Relaxed point defects in NiPdTe (Pnma)

Each is one defect in a periodic cell, named by the atoms that it adds and removes. Nearby atoms may have rearranged, and its site needn't be the most stable one. Unless it was free, the lattice is the bulk crystal's, which may come from another functional.

One Ni vacancy (Ni15Pd16Te16), relaxed in r2SCAN:
47
Lattice="0 7.6039 6.2686 0 7.6039 -6.2686 -8.3708 0 -6.2686" pbc="T T T"
Pd -7.661 6.638 -10.35
Te -7.061 6.638 -7.746
Te -7.061 10.471 -7.746
Pd -4.898 4.76 -7.234
Pd -4.913 8.554 -7.233
Ni -7.477 4.722 -6.208
Ni -7.483 8.554 -6.188
Ni -7.477 12.387 -6.208
Pd -3.467 6.655 -5.307
Pd -3.467 10.454 -5.307
Te -1.293 4.76 -4.772
Te -1.254 8.554 -4.783
Te -5.537 0.95 -4.637
Te -5.493 4.754 -4.625
Te -5.484 8.554 -4.623
Te -5.493 12.354 -4.625
Pd -7.661 2.867 -4.081
Pd -7.659 6.635 -4.08
Pd -7.659 10.474 -4.08
Ni -3.339 0.95 -3.229
Ni -3.298 4.747 -3.207
Ni -3.269 8.554 -3.231
Ni -3.298 12.362 -3.207
Ni -5.077 2.854 -3.067
Ni -5.078 6.65 -3.056
Ni -5.078 10.459 -3.056
Ni -5.077 14.255 -3.067
Pd -0.716 4.745 -2.156
Pd -0.702 8.554 -2.161
Pd -0.716 12.364 -2.156
Te -2.877 2.84 -1.646
Te -2.881 6.652 -1.647
Te -2.881 10.457 -1.647
Te -2.877 14.269 -1.646
Te -7.087 6.734 -1.467
Te -7.087 10.374 -1.467
Pd -4.898 4.745 -0.965
Pd -4.963 8.554 -0.988
Ni -0.871 2.84 -0.076
Ni -0.883 6.65 -0.065
Ni -0.883 10.459 -0.065
Ni -0.871 14.268 -0.076
Pd -3.48 6.669 0.948
Pd -3.48 10.44 0.948
Te -1.293 4.744 1.497
Te -1.315 8.554 1.487
Pd -0.73 8.554 4.114
